Relaxed crystal structures

TiTe3O8 (Ia-3), relaxed in HSE06+D3:
{"group": "Ia-3", "cell": {"a": 10.841}, "sites": [["Ti", "8a", 0, 0, 0], ["Te", "24d", 0.2136, 0, 0.25], ["O", "48e", 0.4374, 0.1309, 0.3953], ["O", "16c", 0.1731, 0.1731, 0.1731]]}

HfTi3O8 (P-4m2), relaxed in HSE06+D3:
{"group": "P-4m2", "cell": {"a": 3.804, "c": 9.748}, "sites": [["Hf", "1a", 0, 0, 0], ["Ti", "2g", 0, 0.5, 0.263], ["Ti", "1c", 0.5, 0.5, 0.5], ["O", "2g", 0, 0.5, 0.0607], ["O", "2e", 0, 0, 0.2217], ["O", "2f", 0.5, 0.5, 0.3001], ["O", "2g", 0, 0.5, 0.462]]}

SnTe3O8 (Ia-3), relaxed in HSE06+D3:
{"group": "Ia-3", "cell": {"a": 11.043}, "sites": [["Sn", "8a", 0, 0, 0], ["Te", "24d", 0.2091, 0, 0.25], ["O", "48e", 0.4311, 0.1366, 0.397], ["O", "16c", 0.1673, 0.1673, 0.1673]]}

Ti3GeO8 (P-4m2), relaxed in HSE06+D3:
{"group": "P-4m2", "cell": {"a": 3.708, "c": 9.528}, "sites": [["Ge", "1a", 0, 0, 0], ["Ti", "2g", 0, 0.5, 0.2464], ["Ti", "1c", 0.5, 0.5, 0.5], ["O", "2g", 0, 0.5, 0.0392], ["O", "2e", 0, 0, 0.1962], ["O", "2f", 0.5, 0.5, 0.2927], ["O", "2g", 0, 0.5, 0.4548]]}

ZrTi3O8 (I-42d), relaxed in HSE06+D3:
{"group": "I-42d", "cell": {"a": 5.374, "c": 19.576}, "sites": [["Zr", "4a", 0, 0, 0], ["Ti", "4b", 0, 0, 0.5], ["Ti", "8d", 0.257, 0.25, 0.125], ["O", "16e", 0.2714, 0.2468, 0.0248], ["O", "8c", 0, 0, 0.1074], ["O", "8c", 0, 0, 0.6039]]}

BaTe3O8 (P42/m), relaxed in HSE06+D3:
{"group": "P4_2/m", "cell": {"a": 6.922, "c": 6.753}, "sites": [["Ba", "2e", 0, 0, 0.25], ["Te", "2c", 0, 0.5, 0], ["Te", "4j", 0.4376, 0.215, 0], ["O", "4j", 0.1316, 0.2574, 0], ["O", "4j", 0.3272, 0.9565, 0], ["O", "8k", 0.1793, 0.5946, 0.1952]]}

HfTi3O8 (Cm), relaxed in HSE06+D3:
{"group": "Cm", "cell": {"a": 10.448, "b": 3.815, "c": 7.592, "beta": 110.99}, "sites": [["Hf", "2a", 0, 0, 0], ["Ti", "2a", -0.0037, 0, 0.5039], ["Ti", "2a", 0.7541, 0, 0.139], ["Ti", "2a", 0.7395, 0, 0.6258], ["O", "2a", 0.5552, 0, 0.0317], ["O", "2a", 0.5393, 0, 0.5241], ["O", "2a", 0.952, 0, 0.2379], ["O", "2a", 0.9459, 0, 0.7169], ["O", "2a", 0.219, 0, 0.1135], ["O", "2a", 0.7853, 0, 0.8932], ["O", "2a", 0.1974, 0, 0.6037], ["O", "2a", 0.7866, 0, 0.4]]}
